Relaxed structures: Fm-3m LiCl(100) on P42/mnm SnO2(100)

6 cells of LiCl(100) on 5 of SnO2(100), with [01-3] along [012]; the film is strained by −0.3% and −1.5% in the plane and +0.8% along its normal. The learned potential PET-MAD placed the film on the substrate, for up to three pairs of terminations. DFT then relaxed up to 6 Å on each side of the interface, with the rest of the substrate held and the rest of the film rigid, and the same atoms of each slab alone.

The interface (48 Cl, 48 Li, 80 O and 40 Sn atoms), relaxed in r2SCAN+rVV10:
216
Lattice="-6.4097 4.7519 0 -3.2048 -9.5039 0 0 0 53.76" pbc="T T F"
O -3.206 -7.779 7.123
O -6.411 -3.027 7.123
O -3.206 -3.027 7.123
O -6.41 1.725 7.123
O -3.206 1.725 7.123
Sn -4.808 -7.183 8.157
Sn -8.013 -2.431 8.157
Sn -4.808 -2.431 8.157
Sn -1.603 -2.431 8.157
Sn -4.808 2.321 8.157
O -6.41 -6.079 9.017
O -3.205 -6.079 9.017
O -6.41 -1.327 9.017
O -3.205 -1.327 9.017
O -6.41 3.425 9.017
O -8.013 -3.779 9.675
O -4.809 -3.779 9.675
O -1.604 -3.779 9.675
O -4.809 0.973 9.675
O -1.604 0.973 9.675
Sn -3.206 -9.499 10.559
Sn -6.411 -4.747 10.559
Sn -3.206 -4.747 10.559
Sn -6.411 0.005 10.559
Sn -3.206 0.005 10.559
O -8.013 -5.681 11.467
O -4.809 -5.681 11.467
O -8.013 -0.93 11.467
O -4.809 -0.93 11.467
O -1.604 -0.93 11.467
O -3.205 -8.053 12.018
O -6.41 -3.301 12.018
O -3.205 -3.301 12.018
O -6.41 1.451 12.018
O -3.205 1.451 12.018
Sn -4.807 -7.128 12.931
Sn -8.012 -2.376 12.931
Sn -4.807 -2.376 12.931
Sn -1.602 -2.376 12.931
Sn -4.807 2.376 12.931
O -6.41 -6.204 13.855
O -3.205 -6.204 13.855
O -6.41 -1.452 13.855
O -3.205 -1.452 13.855
O -6.41 3.3 13.855
O -8.012 -3.828 14.384
O -4.807 -3.828 14.384
O -1.602 -3.828 14.384
O -4.807 0.923 14.384
O -1.602 0.924 14.384
Sn -6.41 -4.752 15.307
Sn -3.205 -4.752 15.307
Sn -6.41 0 15.307
Sn -3.205 0 15.307
Sn 0 0 15.307
O -8.012 -5.676 16.231
O -4.807 -5.676 16.231
O -8.012 -0.924 16.231
O -4.807 -0.923 16.231
O -1.602 -0.923 16.231
O -3.205 -8.052 16.76
O -6.41 -3.299 16.76
O -3.205 -3.3 16.76
O -6.41 1.452 16.76
O -3.205 1.452 16.76
Sn -4.807 -7.128 17.683
Sn -8.012 -2.376 17.683
Sn -4.807 -2.376 17.683
Sn -1.602 -2.376 17.683
Sn -4.807 2.376 17.683
O -6.41 -6.204 18.607
O -3.205 -6.204 18.607
O -6.41 -1.452 18.607
O -3.205 -1.452 18.607
O -6.41 3.3 18.607
O -8.012 -3.828 19.136
O -4.807 -3.828 19.136
O -1.602 -3.828 19.136
O -4.807 0.923 19.136
O -1.602 0.924 19.136
Sn -6.41 -4.752 20.059
Sn -3.205 -4.752 20.059
Sn -6.41 0 20.059
Sn -3.205 0 20.059
Sn 0 0 20.059
O -8.017 -5.692 20.945
O -4.799 -5.686 20.968
O -8.016 -0.936 20.959
O -4.809 -0.94 20.965
O -1.601 -0.935 20.956
O -3.206 -8.068 21.542
O -6.418 -3.326 21.537
O -3.204 -3.311 21.526
O -6.415 1.426 21.537
O -3.197 1.423 21.537
Sn -4.793 -7.117 22.447
Sn -8.025 -2.359 22.43
Sn -4.807 -2.391 22.426
Sn -1.603 -2.351 22.431
Sn -4.815 2.381 22.408
O -6.416 -6.137 23.215
O -6.413 -1.396 23.266
O -3.216 -1.395 23.298
O -6.407 3.381 23.285
O -3.19 -6.133 23.359
O -1.618 -3.716 23.94
O -7.995 -3.678 23.991
O -4.832 -3.72 23.997
O -4.794 1.074 23.99
O -1.609 1.052 24.004
Sn -6.428 -4.86 24.749
Sn -6.413 -0.028 24.719
Sn -3.194 -0.053 24.818
Sn -6.379 4.729 24.845
Sn -3.226 -4.753 24.913
O -4.87 -5.694 25.678
O -7.986 -5.625 25.706
O -4.85 -0.826 25.679
O -1.582 -0.841 25.745
O -7.933 -0.586 25.897
Cl -3.073 -7.987 27.122
Cl -3.523 -3.376 27.058
Li -5.085 -6.531 27.319
Li -4.516 -1.28 27.428
Cl -3.276 0.924 27.539
Li -1.29 -0.46 27.583
Li -7.891 0.256 27.667
Cl -7.015 2.318 28.501
Li -7.489 -3.248 28.603
Cl -6.645 -5.327 28.656
Cl -6.382 -1.221 28.652
Li -4.769 2.297 28.77
Li -0.945 -2.332 31.008
Cl -3.276 -9.428 31.098
Cl -3.325 -1.539 31.098
Li -5.769 -0.79 31.097
Cl -4.802 1.622 31.108
Li -7.17 -5.49 31.231
Cl -4.819 -6.33 31.297
Cl -1.749 -4.699 31.26
Cl -6.547 -3.147 31.333
Li -4.09 -3.91 31.389
Li -2.436 0.793 31.391
Li -2.526 -7.059 31.488
Cl -2.493 -7.091 33.811
Li -4.896 -6.299 33.811
Cl -7.3 -5.507 33.811
Li -1.692 -4.715 33.811
Cl -4.095 -3.923 33.811
Li -6.499 -3.131 33.811
Cl -0.89 -2.339 33.811
Li -3.294 -1.547 33.811
Cl -5.698 -0.755 33.811
Li -0.089 0.037 33.811
Cl -2.493 0.829 33.811
Li -4.896 1.621 33.811
Li -2.493 -7.091 36.373
Cl -4.896 -6.299 36.373
Li -7.3 -5.507 36.373
Cl -1.692 -4.715 36.373
Li -4.095 -3.923 36.373
Cl -6.499 -3.131 36.373
Li -0.89 -2.339 36.373
Cl -3.294 -1.547 36.373
Li -5.698 -0.755 36.373
Cl -0.089 0.037 36.373
Li -2.493 0.829 36.373
Cl -4.896 1.621 36.373
Cl -2.493 -7.091 38.935
Li -4.896 -6.299 38.935
Cl -7.3 -5.507 38.935
Li -1.692 -4.715 38.935
Cl -4.095 -3.923 38.935
Li -6.499 -3.131 38.935
Cl -0.89 -2.339 38.935
Li -3.294 -1.547 38.935
Cl -5.698 -0.755 38.935
Li -0.089 0.037 38.935
Cl -2.493 0.829 38.935
Li -4.896 1.621 38.935
Li -2.493 -7.091 41.497
Cl -4.896 -6.299 41.497
Li -7.3 -5.507 41.497
Cl -1.692 -4.715 41.497
Li -4.095 -3.923 41.497
Cl -6.499 -3.131 41.497
Li -0.89 -2.339 41.497
Cl -3.294 -1.547 41.497
Li -5.698 -0.755 41.497
Cl -0.089 0.037 41.497
Li -2.493 0.829 41.497
Cl -4.896 1.621 41.497
Cl -2.493 -7.093 44.031
Cl -7.301 -5.509 44.031
Cl -4.096 -3.925 44.031
Cl -0.891 -2.341 44.031
Cl -5.698 -0.757 44.031
Cl -2.493 0.827 44.031
Li -4.887 -6.295 44.096
Li -1.682 -4.711 44.096
Li -6.489 -3.127 44.096
Li -3.284 -1.543 44.096
Li -0.08 0.041 44.096
Li -4.887 1.625 44.096
Li -2.489 -7.09 46.471
Li -7.296 -5.506 46.471
Li -4.091 -3.922 46.471
Li -0.886 -2.338 46.471
Li -5.693 -0.754 46.471
Li -2.489 0.83 46.471
Cl -4.894 -6.301 46.649
Cl -1.689 -4.717 46.649
Cl -6.496 -3.133 46.649
Cl -3.292 -1.549 46.649
Cl -0.087 0.035 46.649
Cl -4.894 1.619 46.649

The strained slab of Fm-3m LiCl(100) alone (48 Cl and 48 Li atoms), relaxed in r2SCAN+rVV10:
96
Lattice="-6.4097 4.7519 0 -3.2048 -9.5039 0 0 0 32" pbc="T T F"
Cl -2.515 -7.103 7.005
Cl -7.315 -5.516 7.006
Cl -4.11 -3.93 7.007
Cl -0.905 -2.348 7.007
Cl -5.718 -0.767 7.008
Cl -2.513 0.819 7.007
Li -4.917 -6.307 7.196
Li -1.712 -4.72 7.196
Li -6.518 -3.135 7.196
Li -3.318 -1.553 7.196
Li -0.116 0.035 7.195
Li -4.922 1.618 7.196
Li -2.508 -7.1 9.543
Li -7.32 -5.512 9.537
Li -4.112 -3.932 9.545
Li -0.911 -2.339 9.547
Li -2.514 0.826 9.546
Cl -4.914 -6.308 9.621
Cl -1.71 -4.726 9.623
Cl -6.516 -3.139 9.623
Cl -3.311 -1.555 9.624
Li -5.716 -0.761 9.55
Cl -0.107 0.03 9.623
Cl -4.915 1.613 9.624
Cl -2.511 -7.098 12.156
Li -4.915 -6.306 12.156
Cl -7.318 -5.514 12.156
Li -1.71 -4.722 12.156
Cl -4.113 -3.93 12.156
Li -6.517 -3.138 12.156
Cl -0.908 -2.346 12.156
Li -3.312 -1.554 12.156
Cl -5.716 -0.762 12.156
Li -0.107 0.03 12.156
Cl -2.511 0.822 12.156
Li -4.915 1.614 12.156
Li -2.511 -7.098 14.719
Cl -4.915 -6.306 14.719
Li -7.318 -5.514 14.719
Cl -1.71 -4.722 14.719
Li -4.113 -3.93 14.719
Cl -6.517 -3.138 14.719
Li -0.908 -2.346 14.719
Cl -3.312 -1.554 14.719
Li -5.716 -0.762 14.719
Cl -0.107 0.03 14.719
Li -2.511 0.822 14.719
Cl -4.915 1.614 14.719
Cl -2.511 -7.098 17.281
Li -4.915 -6.306 17.281
Cl -7.318 -5.514 17.281
Li -1.71 -4.722 17.281
Cl -4.113 -3.93 17.281
Li -6.517 -3.138 17.281
Cl -0.908 -2.346 17.281
Li -3.312 -1.554 17.281
Cl -5.716 -0.762 17.281
Li -0.107 0.03 17.281
Cl -2.511 0.822 17.281
Li -4.915 1.614 17.281
Li -2.511 -7.098 19.843
Cl -4.915 -6.306 19.843
Li -7.318 -5.514 19.843
Cl -1.71 -4.722 19.843
Li -4.113 -3.93 19.843
Cl -6.517 -3.138 19.843
Li -0.908 -2.346 19.843
Cl -3.312 -1.554 19.843
Li -5.716 -0.762 19.843
Cl -0.107 0.03 19.843
Li -2.511 0.822 19.843
Cl -4.915 1.614 19.843
Cl -2.512 -7.1 22.377
Li -4.905 -6.303 22.442
Cl -7.319 -5.516 22.377
Li -1.7 -4.719 22.442
Cl -4.114 -3.932 22.377
Li -6.507 -3.135 22.442
Cl -0.909 -2.348 22.377
Li -3.303 -1.551 22.442
Cl -5.716 -0.764 22.377
Li -0.098 0.033 22.442
Cl -2.512 0.82 22.377
Li -4.905 1.617 22.442
Li -2.507 -7.097 24.816
Li -7.314 -5.513 24.816
Li -4.109 -3.929 24.816
Li -0.904 -2.345 24.816
Li -5.712 -0.761 24.816
Li -2.507 0.823 24.816
Cl -4.912 -6.308 24.995
Cl -1.708 -4.724 24.995
Cl -6.515 -3.14 24.995
Cl -3.31 -1.556 24.995
Cl -0.105 0.028 24.995
Cl -4.912 1.612 24.995
